Relaxed crystal structures

Ba3Al2Ge3 (P-62m), relaxed in r2SCAN:
{"group": "P-62m", "cell": {"a": 7.876, "c": 4.639}, "sites": [["Ba", "3f", 0.2996, 0, 0], ["Ge", "3g", 0.6361, 0, 0.5], ["Al", "2d", "1/3", "2/3", 0.5]]}

BaAgGe (Imm2), relaxed in r2SCAN:
{"group": "Imm2", "cell": {"a": 4.879, "b": 7.833, "c": 8.323}, "sites": [["Ba", "2a", 0, 0, 0], ["Ba", "2b", 0, 0.5, 0.0842], ["Ag", "4d", 0, 0.2057, 0.3768], ["Ge", "4d", 0, 0.324, 0.7136]]}

Na3BaGe3 (P63/m), relaxed in r2SCAN:
{"group": "P6_3/m", "cell": {"a": 10.934, "c": 4.063}, "sites": [["Na", "6h", 0.3204, 0.0953, 0.25], ["Ba", "2c", "1/3", "2/3", 0.25], ["Ge", "6h", 0.4699, 0.4218, 0.25]]}

BaYZn2Ge2 (P63/mmc), relaxed in r2SCAN:
{"group": "P6_3/mmc", "cell": {"a": 4.26, "c": 18.04}, "sites": [["Ba", "2b", 0, 0, 0.25], ["Y", "2a", 0, 0, 0], ["Zn", "4f", "1/3", "2/3", 0.1061], ["Ge", "4f", "1/3", "2/3", 0.609]]}

BaYZn2Ge2 (P-3m1), relaxed in r2SCAN:
{"group": "P-3m1", "cell": {"a": 4.255, "c": 9.042}, "sites": [["Y", "1a", 0, 0, 0], ["Ba", "1b", 0, 0, 0.5], ["Zn", "2d", "1/3", "2/3", 0.2127], ["Ge", "2d", "1/3", "2/3", 0.7814]]}

Na3BaGe3 (C2/m), relaxed in r2SCAN:
{"group": "C2/m", "cell": {"a": 18.719, "b": 4.798, "c": 9.074, "beta": 96.2}, "sites": [["Ba", "2b", 0, 0.5, 0], ["Ba", "2d", 0, 0.5, 0.5], ["Ge", "4i", 0.1364, 0, 0.043], ["Ge", "4i", 0.06, 0, 0.2574], ["Ge", "4i", 0.0753, 0, 0.7821], ["Na", "4i", 0.6685, 0, 0.2439], ["Na", "4i", 0.6926, 0, 0.864], ["Na", "4i", 0.1678, 0, 0.5286]]}
